Relaxed crystal structures

Cu5Ge2 (Cmcm), relaxed in revTPSS:
{"group": "Cmcm", "cell": {"a": 3.649, "b": 27.354, "c": 3.644}, "sites": [["Cu", "4c", 0, 0.0323, 0.25], ["Cu", "4c", 0, 0.2499, 0.25], ["Cu", "4c", 0, 0.4681, 0.25], ["Cu", "4c", 0, 0.5961, 0.25], ["Cu", "4c", 0, 0.8143, 0.25], ["Ge", "4c", 0, 0.6841, 0.25], ["Ge", "4c", 0, 0.9027, 0.25]]}
